Relaxed structures: amorphous Ga39Zn35In26 oxide

A learned potential made each cell by melting and quenching, and DFT then relaxed it at 0 K.

A cell of the glass, with its volume free (Ga17In11O57Zn15), relaxed in r2SCAN+rVV10:
100
Lattice="10.9434 0 0 0 10.9434 0 0 0 10.9434" pbc="T T T"
O 2.039 8.939 0.244
O 1.185 0.846 0.333
Zn 2.045 2.472 0.772
Zn 5.481 9.282 0.804
O 4.125 10.721 0.811
O 7.121 6.285 0.885
O 7.725 1.561 0.96
O 10.534 6.339 1.032
Ga 7.841 10.7 1.228
O 4.44 4.886 1.348
Ga 1.317 5.731 1.441
O 4.495 7.83 1.47
O 8.527 3.883 1.625
Zn 0.146 0.072 1.71
O 1.182 3.923 1.652
Ga 5.512 6.362 1.833
O 9.44 10.114 1.758
Zn 10.313 3.418 2.218
In 8.837 5.879 2.326
In 2.62 8.611 2.267
O 3.01 2.067 2.516
O 5.59 2.619 2.5
O 6.453 10.357 2.511
Ga 7.426 2.675 2.55
In 4.637 0.63 2.663
Ga 4.08 3.635 2.683
O 2.085 6.673 2.804
O 10.885 1.672 2.881
O 0.812 9.601 3.015
Zn 9.848 8.937 3.268
O 8.601 7.519 3.487
O 6.005 6.126 3.557
O 3.641 9.844 3.648
O 10.228 4.803 3.652
O 7.805 1.326 3.837
In 1.481 2.67 3.987
O 3.057 4.162 4.175
Zn 9.692 1.009 4.292
O 7.548 3.728 4.315
Ga 7.104 10.539 4.338
Zn 6.994 7.564 4.514
O 5.286 1.126 4.713
Zn 1.537 10.109 4.75
O 8.963 10.148 4.698
In 2.555 6.142 4.763
Zn 6.212 5.043 5.094
Ga 4.22 8.811 5.149
O 6.121 9.157 5.093
Zn 9.395 3.966 5.151
O 2.164 8.27 5.232
O 2.175 1.089 5.278
Ga 6.745 2.276 5.294
O 10.657 2.416 5.401
O 4.318 6.969 5.669
Ga 3.913 0.928 5.894
O 9.977 7.714 6.252
O 5.94 3.635 6.407
O 1.326 5.777 6.386
O 6.816 6.507 6.365
O 7.393 0.994 6.465
Zn 9.398 9.56 6.498
O 3.815 10.093 6.455
O 0.415 10.17 6.495
In 0.635 1.265 6.934
In 0.994 7.938 6.913
O 8.701 4.339 7.071
In 8.707 6.46 7.125
O 4.447 1.685 7.486
O 1.915 2.81 7.629
In 4.971 6.628 7.646
Ga 1.775 4.687 7.782
Ga 6.98 3.806 7.926
Zn 8.62 0.837 8.046
Zn 6.136 0.926 8.008
O 8.44 9.867 8.136
O 3.46 5.263 8.309
Ga 3.963 9.828 8.258
O 10.218 1.709 8.418
O 3.379 8.099 8.482
Zn 9.879 3.555 8.555
Ga 3.146 1.976 8.721
O 5.657 10.201 8.764
O 7.303 2.272 8.926
O 0.663 7.645 8.939
O 2.757 0.121 9.011
O 0.376 4.732 8.965
O 5.996 4.906 9.134
O 8.616 7.135 9.126
Ga 7.145 9.058 9.149
O 6.093 7.497 9.206
O 8.646 4.61 9.847
In 10.334 6.266 9.938
Ga 2.239 7.648 9.888
Ga 7.246 6.099 9.993
O 3.376 2.808 10.311
In 4.015 4.772 10.25
Zn 8.036 2.979 10.698
O 2.339 6.058 10.819
Ga 2.54 10.687 10.832
O 7.184 9.5 10.937

A cell of the glass, with its volume free (Ga17In11O57Zn15), relaxed in r2SCAN+rVV10:
100
Lattice="10.6627 0 0 0 10.6627 0 0 0 10.6627" pbc="T T T"
Ga 0.761 2.222 0.073
O 6.878 0.298 0.253
O 7.454 3.543 0.329
Ga 3.55 6.901 0.318
O 5.108 8.038 0.299
O 4.061 0.238 0.508
O 1.347 0.493 0.469
O 2.499 5.254 0.472
Ga 6.574 7.016 0.598
O 10.405 3.624 0.753
In 9.682 7.27 1.029
Zn 5.501 9.733 1.178
In 8.158 1.854 1.277
O 7.837 8.135 1.338
O 2.149 2.599 1.543
Zn 0.226 10.012 1.506
Zn 5.831 3.723 1.578
Ga 2.844 0.891 1.803
O 9.108 0.098 1.952
Ga 2.438 4.332 2.043
O 9.158 5.561 2.151
O 6.268 5.833 2.161
O 3.444 7.088 2.271
O 0.036 8.3 2.428
Ga 10.227 4.07 2.554
O 6.536 2.303 2.727
O 2.113 10.035 2.744
Zn 1.921 8.038 2.939
O 4.086 4.432 3
Zn 7.851 9.294 3.002
O 5.888 9.596 3.072
O 9.104 2.756 3.169
O 1.125 4.759 3.22
Ga 4.717 6.213 3.246
Ga 7.826 6.015 3.311
O 3.769 1.323 3.491
Zn 5.713 0.817 3.608
Zn 9.74 0.863 3.692
O 8.091 7.559 4.238
O 0.715 1.6 4.316
Zn 7.423 3.038 4.433
Zn 10.042 8.323 4.415
O 8.961 9.994 4.546
In 3.82 3.098 4.628
O 1.064 7.309 4.598
In 2.306 0.212 4.675
O 5.312 6.893 4.809
O 7.614 5.036 4.891
Zn 5.304 8.953 4.907
Zn 1.424 5.406 5.157
O 6.242 0.263 5.415
O 5.672 3.129 5.421
Ga 0.103 2.762 5.591
O 10.431 4.566 5.647
O 0.854 9.717 5.625
O 2.138 3.516 5.7
O 3.43 9.202 5.663
Ga 6.977 6.737 5.873
O 8.687 2.683 6.023
Ga 1.827 8.057 6.13
Zn 7.871 10.04 6.108
O 3.53 1.148 6.4
Ga 8.815 4.697 6.462
O 2.51 6.356 6.536
O 6.616 8.529 6.476
In 5.633 1.632 6.832
O 8.681 6.575 6.881
O 0.32 1.873 7.267
O 6.227 5.804 7.441
Ga 3.66 10 7.394
In 0.273 10.379 7.485
In 2.381 2.495 7.566
In 4.193 6.086 7.586
O 0.692 8.265 7.682
O 8.842 10.601 7.779
In 8.838 2.117 8.116
O 4.025 3.829 8.052
O 4.208 8.23 8.101
Ga 5.953 8.798 8.221
O 8.654 4.232 8.336
O 5.265 10.604 8.275
O 2.208 10.603 8.385
O 6.668 2.26 8.499
Ga 8.349 6.775 8.662
In 6.29 4.266 9.115
O 7.503 8.419 9.138
Ga 0.67 7.771 9.397
O 1.871 3.016 9.474
O 4.49 5.753 9.72
O 10.001 6.446 9.735
Ga 3.393 4.085 9.9
Zn 5.447 1.306 9.99
O 9.561 1.47 10.038
O 7.415 5.917 10.049
In 8.538 10.124 9.967
Zn 2.626 9.959 10.167
Zn 9.071 4.485 10.316
O 2.19 8.043 10.4
O 10.25 9.017 10.353
O 4.849 3.143 10.623

A cell of the glass, with its volume free (Ga16In12O57Zn15), relaxed in r2SCAN+rVV10:
100
Lattice="10.7564 0 0 0 10.7564 0 0 0 10.7564" pbc="T T T"
In 0.525 8.247 0.063
O 8 1.253 0.249
Zn 9.672 5.547 0.24
In 3.544 7.953 0.457
O 3.119 3.581 0.619
In 1.115 2.859 0.795
Ga 8.696 2.879 0.776
O 10.31 9.986 0.832
O 4.958 1.526 0.869
O 6.532 9.813 1.164
O 0.364 4.699 1.272
In 6.546 5.88 1.271
Ga 6.588 0.892 1.358
O 10.043 7.121 1.492
Zn 8.776 8.634 1.548
O 7.554 4 1.664
O 1.613 1.185 1.895
O 1.875 7.691 1.859
O 9.994 2.348 1.954
O 4.872 7.219 1.981
O 3.9 9.658 2.191
In 3.563 0.943 2.323
Zn 3.781 4.219 2.266
O 7.414 7.393 2.413
Ga 5.912 8.708 2.514
In 10.565 0.35 2.601
In 0.697 6.052 2.796
O 5.515 4.795 2.972
O 6.92 1.548 3.074
Ga 2.504 8.856 3.132
O 8.948 9.754 3.244
Ga 6.812 3.474 3.414
O 3.565 2.712 3.482
O 2.735 5.433 3.474
Zn 9.757 3.153 3.805
Zn 8.195 6.383 3.927
O 1.123 9.817 3.889
O 6.255 9.71 4
Ga 7.754 0.166 4.193
In 4.616 6.33 4.167
O 9.45 1.3 4.37
O 8.218 4.349 4.356
O 10.08 6.796 4.393
O 0.408 4.307 4.472
O 3.493 8.135 4.536
Zn 10.126 8.726 4.46
Zn 2.246 3.879 4.637
O 3.68 0.475 4.775
Ga 4.422 2.132 5.048
O 6.579 6.768 5.022
Zn 4.71 9.625 5.116
O 6.025 2.996 5.196
Zn 1.863 10.747 5.546
O 7.615 0.23 6.093
O 10.227 9.658 6.113
O 3.406 3.26 6.151
Zn 7.506 3.663 6.241
In 10.399 5.345 6.165
O 3.987 6.058 6.202
Zn 2.792 7.542 6.314
In 9.715 0.966 6.442
O 1.035 1.449 6.454
Ga 7.098 6.685 6.752
O 9.211 3.21 6.88
O 0.996 6.963 6.925
O 2.227 9.347 6.998
O 4.969 9.405 6.96
Ga 4.475 4.564 7.084
Ga 6.719 9.857 7.245
O 8.849 6.237 7.253
Ga 0.472 8.75 7.335
O 6.325 5.037 7.441
O 0.72 4.285 7.739
O 7.341 8.178 7.823
In 2.154 2.473 7.89
O 9.381 1.172 8.545
O 3.59 1.121 8.611
Ga 10.117 3.09 8.586
O 3.648 3.944 8.604
In 3.619 9.819 8.587
Zn 1.26 5.915 8.676
O 10.267 8.992 8.836
Ga 8.871 7.458 8.931
O 6.543 10.673 8.908
Zn 7.56 1.547 9.023
O 6.329 2.94 9.084
Ga 6.836 4.686 9.318
O 0.833 2.388 9.565
O 10.478 6.619 9.597
Zn 4.701 2.117 9.789
O 4.927 8.544 9.787
O 9.043 3.783 9.95
Zn 9.584 10.549 9.903
O 2.621 6.372 9.994
O 7.795 6.082 10.09
O 2.26 9.173 10.092
Ga 6.566 9.243 10.097
Ga 3.607 4.878 10.183
O 8.278 8.687 10.319
O 5.381 5.213 10.458

A cell of the glass, with its volume free (Ga17In11O57Zn15), relaxed in r2SCAN+rVV10:
100
Lattice="10.7261 0 0 0 10.7261 0 0 0 10.7261" pbc="T T T"
O 3.923 2.082 0.03
Ga 5.6 6.011 0.036
Ga 7.493 3.564 0.105
O 7.563 5.856 0.473
O 5.293 7.728 0.716
O 1.426 0.297 0.778
O 9.302 3.576 0.812
O 2.284 7.879 0.883
Ga 2.53 5.977 0.979
Zn 9.363 6.744 0.992
O 10.091 8.681 0.967
Ga 6.612 8.902 1.025
O 5.647 10.479 1.146
Ga 1.142 9.236 1.326
In 4.605 3.475 1.41
O 9.071 0.615 1.542
O 4.281 5.523 1.636
In 7.055 1.132 1.928
O 6.645 3.288 2.012
Zn 9.782 2.503 2.32
Zn 2.114 1.088 2.407
O 1.542 5.416 2.45
O 7.625 8.619 2.557
O 3.508 2.478 2.836
In 9.423 9.69 2.838
O 9.656 6.546 2.871
O 0.752 9.632 3.111
O 0.719 2.29 3.275
Zn 4.734 6.499 3.438
O 6.702 5.848 3.525
Ga 8.009 7.085 3.541
Ga 7.044 4.047 3.687
Ga 0.57 6.369 3.707
O 6.396 0.798 3.833
O 8.673 3.146 3.925
In 2.19 3.882 3.876
O 4.647 8.296 4.077
O 2.543 0.398 4.261
O 9.152 0.215 4.477
In 4.513 1.477 4.548
O 3.702 5.258 4.49
O 1.548 7.507 4.735
In 0.478 0.78 4.829
In 2.862 9.114 4.782
Zn 7.777 1.554 4.945
O 5.822 3.314 4.858
O 0.683 4.973 4.979
O 8.676 7.816 5.107
Zn 9.889 3.874 5.359
Zn 5.888 8.963 5.464
O 3.239 2.886 5.64
O 4.666 10.502 5.773
Ga 4.508 4.323 5.881
Zn 8.96 9.625 6.051
O 8.364 4.9 6.158
Zn 1.968 6.384 6.218
O 6.203 7.042 6.232
O 0.074 10.002 6.234
O 0.155 2.384 6.27
Ga 8.014 6.694 6.413
O 8.016 2.101 6.79
O 2.602 8.875 6.943
O 7.232 9.662 6.864
Zn 1.948 2.544 7.027
O 3.634 5.711 7.145
Ga 7.4 3.757 7.273
O 5.63 4.118 7.398
Ga 5.067 6.736 7.67
Ga 1.136 9.765 7.661
In 4.026 10.366 7.696
O 2.041 0.705 7.909
Zn 7.243 0.651 7.936
Zn 9.897 1.942 7.911
O 1.119 5.957 7.911
O 8.728 7.202 8.063
O 4.964 8.515 8.354
O 5.434 1.133 8.467
O 2.9 3.329 8.529
Zn 7.029 8.551 8.519
O 9.045 0.409 8.61
Zn 10.712 7.227 8.746
Ga 2.518 5.146 8.82
Zn 4.825 3.116 8.868
O 8.157 4.048 8.99
O 6.348 6.455 9.003
O 0.395 9.066 9.183
O 0.288 2.591 9.406
Ga 8.151 5.906 9.363
O 3.654 10.388 9.831
In 2.095 1.53 9.874
O 3.655 6.271 9.872
O 9.987 5.919 10.076
In 3.764 8.385 10.178
Ga 5.216 0.76 10.345
O 7.669 9.082 10.253
In 9.474 10.185 10.313
Ga 10.642 4.14 10.359
O 5.657 4.151 10.379
O 6.923 1.743 10.623
O 1.698 4.709 10.578
